Relaxed point defects in Lu2UO6 (P42/mnm)

Each is one defect in a periodic cell, named by the atoms that it adds and removes. Nearby atoms may have rearranged, and its site needn't be the most stable one. Unless it was free, the lattice is the bulk crystal's, which may come from another functional.

One interstitial He atom (HeLu16O48U8), relaxed in r2SCAN with the lattice free:
73
Lattice="10.0191 0.0044 0 0.0044 9.9773 0 -15.0221 14.9594 10.2017" pbc="T T T"
O 8.53 3.54 0.023
O 6.494 6.46 0.023
O 1.523 1.417 0.061
O 3.482 8.577 0.061
O 5.913 4.047 1.613
O 0.961 4.068 1.61
O -0.908 5.948 1.613
O 4.044 5.927 1.61
O 0.724 8.888 1.597
O 5.956 9.038 1.613
O -0.948 10.934 1.613
O 4.285 11.084 1.597
Lu 2.544 2.543 1.686
Lu 7.482 2.497 1.688
Lu -2.477 7.498 1.688
Lu 2.46 7.452 1.686
He 2.505 9.986 2.105
Lu 5.001 5.016 3.406
Lu -4.964 9.968 3.409
Lu -0.047 10 3.409
Lu 0.008 14.956 3.405
O 1.574 6.535 3.496
O -3.441 6.553 3.471
O 3.474 8.392 3.471
O -1.605 8.452 3.505
O -3.405 11.517 3.505
O 1.535 11.581 3.472
O -1.57 13.416 3.471
O 3.435 13.438 3.496
U 2.515 7.497 5.093
O -3.99 8.963 5.12
O 1.02 8.972 5.068
O -6.03 10.996 5.068
O -1.021 11.005 5.12
U -2.496 12.49 5.107
U 2.493 12.475 5.093
O -3.993 13.949 5.085
O 1.013 13.956 5.113
O -6.019 15.989 5.113
O -1.013 15.997 5.084
U -2.51 17.455 5.107
O -8.455 11.512 6.698
O -3.432 11.563 6.734
O -6.59 13.396 6.72
O -1.574 13.453 6.716
O -8.435 16.545 6.721
O -3.432 16.492 6.716
O -6.57 18.43 6.698
O -1.574 18.382 6.734
Lu -5.009 10.012 6.788
Lu -5.012 14.944 6.79
Lu 0.006 15.002 6.789
Lu 0.003 19.933 6.787
Lu -12.49 12.514 8.519
Lu -2.536 17.427 8.519
Lu -7.474 17.495 8.5
Lu -7.547 22.423 8.5
O -9.126 13.998 8.572
O -4.093 14.012 8.59
O -10.932 15.929 8.59
O -5.9 15.943 8.571
O -9.069 19.024 8.586
O -4.101 18.991 8.572
O -10.92 20.928 8.572
O -5.952 20.894 8.586
U -9.982 14.987 10.199
O -8.456 16.417 10.15
O -11.528 18.509 10.164
U -10.023 19.962 10.194
U -4.998 19.956 10.194
O -13.512 21.404 10.164
O -6.565 23.501 10.15
U -5.039 24.931 10.199
